Relaxed point defects in ScTbCaO4 (P212121)

Each is one defect in a periodic cell, named by the atoms that it adds and removes. Nearby atoms may have rearranged, and its site needn't be the most stable one. Unless it was free, the lattice is the bulk crystal's, which may come from another functional.

One O vacancy (Ca16O63Sc16Tb16, charge +2), loosely relaxed in r2SCAN:
111
Lattice="0 11.6117 0 11.1988 5.8058 0 0 5.8058 -11.6061" pbc="T T T"
Sc 2.794 8.652 -11.571
Sc 11.14 11.66 -11.59
Sc 2.647 14.393 -11.569
Sc 8.405 20.29 -11.585
Sc 5.659 17.637 -11.507
O 1.69 16.236 -11.255
O 1.645 10.404 -11.225
O 7.243 10.441 -11.2
O 6.579 13.45 -11.195
O 7.141 16.214 -11.217
O 1.036 7.585 -11.15
O 1.02 13.406 -11.102
O 6.638 19.264 -11.084
Ca 2.842 11.899 -9.853
Tb 11.128 14.903 -9.874
Ca 8.488 17.709 -9.855
Ca 2.779 17.751 -9.851
Tb 5.552 9.189 -9.833
Ca 8.412 11.95 -9.839
Tb 11.105 20.738 -9.834
O 3.578 14.331 -9.742
Tb 5.704 14.902 -9.739
O 3.495 8.43 -9.623
O 9.017 14.27 -9.64
O 4.992 17.061 -9.595
O 10.679 17.109 -9.552
O 9.069 20.016 -9.615
O 10.65 11.327 -9.534
O 5.062 11.373 -9.527
O 0.527 8.417 -7.875
O 6.137 8.433 -7.872
O 0.588 14.216 -7.886
O 2.13 5.534 -7.775
O 2.147 11.311 -7.794
O 7.738 11.31 -7.773
O 6.23 14.167 -7.819
O 7.679 17.101 -7.823
Ca 2.807 14.869 -7.586
Tb 5.624 17.848 -7.563
Tb 0.056 6.214 -7.504
Ca 2.76 9.016 -7.531
Ca 8.36 9.024 -7.53
Tb 0.077 12.011 -7.538
Tb 5.668 11.984 -7.478
Ca 8.439 14.837 -7.508
O 10.161 10.494 -6.272
O 4.575 16.305 -6.312
O 10.154 16.303 -6.294
O 3.955 7.53 -6.182
O 4.558 10.495 -6.244
O 3.968 13.333 -6.23
O 9.571 13.317 -6.162
O 9.57 19.122 -6.209
Sc 8.388 17.375 -5.855
Sc 0.033 2.948 -5.807
Sc 2.822 5.769 -5.814
Sc 5.622 8.748 -5.789
Sc 0.029 8.751 -5.771
Sc 2.812 11.568 -5.824
Sc 8.413 11.557 -5.804
Sc 5.631 14.55 -5.781
O 6.745 6.978 -5.459
O 1.767 4.022 -5.353
O 1.167 6.995 -5.402
O 1.162 12.796 -5.431
O 6.753 12.78 -5.371
O 1.771 9.813 -5.316
O 7.369 9.804 -5.334
O 7.375 15.611 -5.331
Ca 5.589 5.468 -4.104
Tb 2.882 8.309 -4.064
Tb 8.488 8.304 -4.101
Ca 11.173 11.29 -4.058
Tb 2.865 14.131 -4.123
Tb 8.468 14.102 -4.076
Ca 11.105 17.128 -4.127
Ca 5.549 11.273 -4.035
O 4.96 8.971 -3.816
O 10.555 8.986 -3.83
O 4.935 14.814 -3.831
O 10.542 14.817 -3.806
O 8.901 17.708 -3.759
O 3.371 6.102 -3.73
O 3.334 11.935 -3.749
O 8.944 11.893 -3.711
O 2.287 3.116 -2.064
O 7.841 8.98 -2.085
O 7.857 14.787 -2.056
O 6.268 6.044 -1.995
O 0.723 6.127 -1.976
O 2.445 9.112 -1.996
O 0.528 11.902 -2.011
O 6.195 11.853 -1.912
Ca 0.03 2.592 -1.751
Tb 8.359 5.385 -1.751
Ca 5.684 8.236 -1.835
Ca 0.02 8.399 -1.758
Tb 2.572 11.345 -1.79
Ca 5.628 14.231 -1.777
Tb 2.781 5.358 -1.748
Tb 8.308 11.196 -1.739
O 3.839 6.95 -0.524
O 9.424 12.706 -0.473
O 4.44 4.089 -0.385
O 9.403 6.898 -0.436
O 10.009 9.906 -0.417
O 3.807 12.588 -0.414
O 10.054 15.683 -0.381
Sc 5.587 5.851 -0.007
Sc 8.372 8.653 -0.012
Sc 11.179 11.624 -0.048

One O vacancy (Ca16O63Sc16Tb16), loosely relaxed in r2SCAN:
111
Lattice="0 11.6117 0 11.1988 5.8058 0 0 5.8058 -11.6061" pbc="T T T"
Sc 2.787 8.661 -11.584
Sc 2.778 14.476 -11.599
Sc 8.385 14.466 -11.595
Sc 8.382 20.278 -11.588
O 1.645 10.426 -11.206
O 7.238 10.427 -11.205
O 1.628 16.224 -11.214
O 7.227 16.223 -11.219
O 1.033 7.6 -11.144
O 1.037 13.408 -11.124
O 6.644 13.4 -11.132
O 6.63 19.222 -11.126
Tb 5.545 9.127 -9.872
Ca 8.417 11.944 -9.859
Ca 2.831 11.95 -9.863
Tb 5.58 14.926 -9.861
Tb 11.144 14.917 -9.877
Ca 2.852 17.706 -9.889
Ca 8.429 17.737 -9.865
Tb 11.143 20.73 -9.872
O 3.477 8.412 -9.627
O 9.063 14.242 -9.625
O 3.485 14.258 -9.637
O 9.071 20.03 -9.623
O 5.044 11.326 -9.531
O 10.637 11.32 -9.532
O 5.074 17.122 -9.547
O 10.646 17.117 -9.536
O 0.544 8.419 -7.872
O 6.154 8.422 -7.875
O 0.559 14.221 -7.875
O 6.166 14.204 -7.855
O 2.139 5.527 -7.79
O 2.13 11.325 -7.788
O 7.732 11.325 -7.778
O 7.726 17.127 -7.788
Ca 2.768 9.027 -7.551
Ca 2.781 14.846 -7.553
Tb 0.062 6.213 -7.537
Ca 8.373 9.035 -7.545
Tb 0.056 12.018 -7.536
Tb 5.656 12.01 -7.524
Ca 8.384 14.839 -7.536
Tb 5.654 17.835 -7.536
O 4.562 10.5 -6.268
O 10.167 10.505 -6.278
O 4.57 16.312 -6.283
O 10.164 16.311 -6.276
O 3.958 7.523 -6.205
O 3.958 13.329 -6.207
O 9.558 13.325 -6.196
O 9.56 19.133 -6.202
Sc 0.019 2.944 -5.794
Sc 2.82 5.766 -5.821
Sc 0.013 8.748 -5.784
Sc 5.615 8.748 -5.791
Sc 2.813 11.567 -5.821
Sc 8.415 11.565 -5.813
Sc 5.617 14.553 -5.787
Sc 8.408 17.372 -5.823
O 1.162 6.992 -5.409
O 6.759 6.987 -5.415
O 1.16 12.795 -5.408
O 6.756 12.788 -5.389
O 1.764 4.013 -5.339
O 1.765 9.81 -5.327
O 7.366 9.809 -5.331
O 7.368 15.613 -5.329
Ca 5.572 5.481 -4.068
Tb 2.857 8.299 -4.062
Tb 8.461 8.298 -4.078
Ca 11.183 11.283 -4.061
Tb 2.858 14.116 -4.084
Tb 8.451 14.097 -4.066
Ca 11.156 17.095 -4.074
Ca 5.571 11.272 -4.037
O 4.937 8.97 -3.828
O 10.534 8.99 -3.826
O 4.93 14.805 -3.823
O 10.527 14.797 -3.82
O 3.35 6.096 -3.731
O 3.352 11.911 -3.744
O 8.966 11.898 -3.733
O 8.939 17.707 -3.736
O 2.251 3.183 -2.072
O 2.255 9.021 -2.064
O 7.851 8.992 -2.074
O 7.851 14.81 -2.068
O 0.679 6.092 -1.978
O 6.265 6.082 -1.979
O 0.62 11.893 -1.985
O 6.298 11.916 -1.977
Ca 5.63 8.368 -1.751
Tb 2.711 11.24 -1.75
Ca 0.026 2.575 -1.744
Tb 2.752 5.389 -1.729
Tb 8.344 5.397 -1.728
Ca 0.024 8.385 -1.742
Tb 8.36 11.196 -1.736
Ca 5.628 14.201 -1.745
O 3.835 6.919 -0.483
O 9.424 6.907 -0.46
O 3.836 12.712 -0.48
O 9.432 12.713 -0.468
O 4.436 4.091 -0.394
O 10.04 9.894 -0.398
O 10.037 15.694 -0.393
Sc 11.173 5.848 -0.008
Sc 5.584 5.852 -0.009
Sc 5.598 11.664 -0.024
Sc 11.189 11.654 -0.014

One O vacancy (Ca16O63Sc16Tb16, charge +1, atomic moments summing to 0.4 μB), relaxed in r2SCAN:
111
Lattice="0 11.6117 0 11.1988 5.8058 0 0 5.8058 -11.6061" pbc="T T T"
Sc 2.793 8.659 -11.58
Sc 11.161 11.657 -11.604
Sc 2.717 14.436 -11.584
Sc 8.384 14.464 -11.604
Sc 5.627 17.551 -11.563
Sc 8.397 20.282 -11.588
O 1.65 10.419 -11.218
O 7.242 10.429 -11.204
O 6.62 13.421 -11.157
O 1.673 16.238 -11.238
O 7.189 16.216 -11.211
O 1.035 7.597 -11.144
O 1.042 13.411 -11.122
O 6.631 19.232 -11.111
Tb 5.549 9.154 -9.853
Ca 2.833 11.929 -9.855
Ca 8.417 11.945 -9.851
Tb 11.141 14.918 -9.873
Ca 2.805 17.746 -9.859
Ca 8.458 17.721 -9.861
Tb 11.127 20.73 -9.857
Tb 5.629 14.9 -9.791
O 3.52 14.277 -9.676
O 3.484 8.427 -9.624
O 9.049 14.252 -9.633
O 5.016 17.082 -9.57
O 9.071 20.022 -9.621
O 5.053 11.348 -9.535
O 10.651 11.32 -9.538
O 10.665 17.122 -9.545
O 0.54 8.415 -7.874
O 6.143 8.425 -7.871
O 0.57 14.218 -7.88
O 2.131 5.529 -7.782
O 2.139 11.32 -7.788
O 7.734 11.318 -7.777
O 6.195 14.189 -7.844
O 7.701 17.117 -7.805
Ca 2.79 14.856 -7.568
Tb 5.636 17.836 -7.554
Tb 0.057 6.212 -7.522
Ca 2.766 9.025 -7.539
Ca 8.368 9.029 -7.538
Tb 0.066 12.014 -7.535
Tb 5.66 11.998 -7.505
Ca 8.41 14.84 -7.526
O 4.561 10.5 -6.254
O 10.164 10.499 -6.274
O 4.57 16.307 -6.298
O 10.158 16.307 -6.286
O 3.956 7.525 -6.194
O 3.963 13.333 -6.215
O 9.564 13.322 -6.181
O 9.563 19.127 -6.204
Sc 0.022 2.946 -5.799
Sc 2.818 5.766 -5.819
Sc 0.021 8.749 -5.78
Sc 5.615 8.748 -5.785
Sc 2.812 11.569 -5.821
Sc 8.414 11.562 -5.81
Sc 5.623 14.553 -5.785
Sc 8.398 17.374 -5.839
O 1.163 6.992 -5.405
O 6.75 6.983 -5.44
O 1.16 12.795 -5.419
O 6.755 12.785 -5.386
O 1.764 4.014 -5.344
O 1.769 9.812 -5.324
O 7.366 9.807 -5.332
O 7.37 15.613 -5.332
Ca 5.583 5.478 -4.083
Tb 2.864 8.302 -4.065
Tb 8.469 8.3 -4.085
Ca 11.178 11.283 -4.06
Tb 2.859 14.121 -4.098
Tb 8.459 14.101 -4.072
Ca 11.135 17.109 -4.096
Ca 5.563 11.276 -4.039
O 4.94 8.976 -3.815
O 10.54 8.986 -3.827
O 4.931 14.81 -3.828
O 10.533 14.806 -3.817
O 3.36 6.098 -3.735
O 3.344 11.921 -3.743
O 8.953 11.895 -3.723
O 8.925 17.708 -3.747
O 2.27 3.158 -2.067
O 7.845 8.99 -2.075
O 7.853 14.797 -2.061
O 0.699 6.103 -1.979
O 6.27 6.071 -1.986
O 2.31 9.053 -2.037
O 0.593 11.901 -1.998
O 6.246 11.885 -1.946
Ca 5.656 8.314 -1.782
Ca 0.025 8.389 -1.755
Tb 2.641 11.284 -1.771
Ca 5.628 14.21 -1.764
Ca 0.031 2.586 -1.747
Tb 2.769 5.378 -1.741
Tb 8.351 5.391 -1.743
Tb 8.335 11.198 -1.737
O 3.845 6.941 -0.503
O 9.419 6.901 -0.451
O 9.434 12.71 -0.472
O 4.442 4.09 -0.393
O 10.029 9.902 -0.405
O 3.818 12.652 -0.441
O 10.05 15.688 -0.388
Sc 5.589 5.851 -0.012
Sc 11.189 11.639 -0.032
